Relaxed structures: In0.875Ga0.125As/AlAs0.25Sb0.75 on In0.375Al0.625As(001)

Each layer is strained to the substrate's lattice, and an alloy is one quasirandom cell.

Bulk AlAs0.25Sb0.75, strained in its (001) plane (16 Al, 4 As and 12 Sb atoms), relaxed in r2SCAN+rVV10:
32
Lattice="8.235 0 0 0 8.235 0 0 0 12.4815" pbc="T T T"
Al 0.003 4.007 0.691
Al 4.113 3.995 0.712
Al 0.093 0.105 0.791
Al 4.016 0.118 0.81
As 2.04 0.07 2.308
Sb 6.186 0.055 2.313
Sb 2.044 4.08 2.316
Sb 6.19 4.06 2.312
Al 6.176 6.177 3.85
Al 2.052 6.294 3.75
Al 1.965 1.971 3.887
Al 6.284 2.055 3.992
As 0.034 2.042 5.428
Sb 4.097 2.046 5.426
Sb 0.025 6.188 5.434
Sb 4.088 6.192 5.429
Al 0.003 0.116 6.948
Al 0.019 3.996 6.931
Al 4.103 4.101 7.031
Al 4.118 0.017 7.05
Sb 2.033 0.062 8.61
Sb 6.205 0.061 8.608
Sb 2.033 4.049 8.614
Sb 6.203 4.053 8.61
Al 2.041 6.174 10.114
Al 6.193 6.188 10.135
Al 6.176 2.038 10.341
Al 2.058 2.053 10.325
As 0.014 2.029 11.729
As 4.101 2.029 11.73
Sb 0.014 6.199 11.741
Sb 4.103 6.197 11.735

A superlattice of the two layers (24 Al, 30 As, 3 Ga, 21 In and 18 Sb atoms), relaxed in r2SCAN:
96
Lattice="8.235 0 0 0 8.235 0 0 0 37.4756" pbc="T T T"
In 0.008 0.063 0.692
In 0.037 4.052 0.651
Ga 4.079 4.114 0.75
In 4.115 8.224 0.813
As 2.129 4.093 2.235
As 6.106 4.106 2.153
As 2.025 0.024 2.339
As 6.216 0.015 2.314
In 6.189 6.136 3.817
In 2.046 6.151 3.849
In 2.071 2.084 3.923
In 6.165 2.103 3.851
As 4.129 6.171 5.41
As 8.224 6.16 5.441
As 4.15 2.064 5.493
As 8.204 2.074 5.479
In 4.146 4.15 7.044
In 4.145 8.202 7.04
In 8.207 4.135 7.063
In 8.203 8.215 7.059
As 2.072 0.001 8.61
As 2.066 4.119 8.588
As 6.17 4.215 8.689
As 6.156 8.132 8.712
In 2.088 2.078 10.187
In 6.156 2.071 10.181
In 2.081 6.16 10.184
Ga 6.159 6.156 10.183
As 8.136 6.17 11.624
As 0.001 2.06 11.729
As 4.219 6.082 11.713
As 4.128 2.159 11.817
In 4.14 8.211 13.245
Ga 4.156 4.146 13.256
In 8.201 4.147 13.272
In 8.212 8.202 13.254
As 2.165 4.157 14.702
As 6.073 4.134 14.805
As 2.063 8.206 14.8
As 6.171 8.225 14.855
In 2.081 2.089 16.307
In 6.151 2.062 16.409
In 2.097 6.153 16.384
In 6.139 6.182 16.445
As 4.075 2.04 18.002
As 0.036 2.058 17.95
As 0.027 6.185 17.976
As 4.089 6.197 18.077
Al 0.013 4.118 19.293
Al 0.096 0.006 19.353
Al 4.01 0.03 19.438
Al 4.101 4.09 19.353
As 2.021 0.028 20.909
Sb 6.202 0.022 20.905
Sb 2.031 4.107 20.943
Sb 6.2 4.091 20.917
Al 2.044 6.295 22.394
Al 1.957 1.959 22.461
Al 6.179 6.178 22.486
Al 6.292 2.051 22.556
As 0.031 2.038 24.012
Sb 4.1 2.041 23.998
Sb 0.021 6.187 24.068
Sb 4.087 6.192 24.055
Al 0.017 3.982 25.532
Al 0.001 0.126 25.55
Al 4.101 4.086 25.629
Al 4.119 0.03 25.65
Sb 2.032 0.067 27.207
Sb 6.205 0.069 27.207
Sb 2.03 4.043 27.216
Sb 6.203 4.049 27.209
Al 2.036 6.177 28.709
Al 6.198 6.192 28.727
Al 2.052 2.049 28.927
Al 6.18 2.039 28.941
As 0.012 2.022 30.338
As 4.102 2.029 30.313
Sb 0.012 6.208 30.347
Sb 4.105 6.199 30.319
Al 0.003 4.007 31.766
Al 4.115 3.992 31.769
Al 0.086 0.108 31.9
Al 4.021 0.122 31.871
As 2.065 0.083 33.386
Sb 6.158 0.063 33.413
Sb 6.182 4.047 33.375
Sb 2.055 4.073 33.375
Al 2.091 6.291 34.797
Al 6.136 6.158 34.915
Al 1.99 1.984 34.975
Al 6.268 2.071 35.095
Sb 0.031 6.198 36.397
As 0.044 2.036 36.458
Sb 4.076 6.114 36.528
Sb 4.095 2.114 36.566
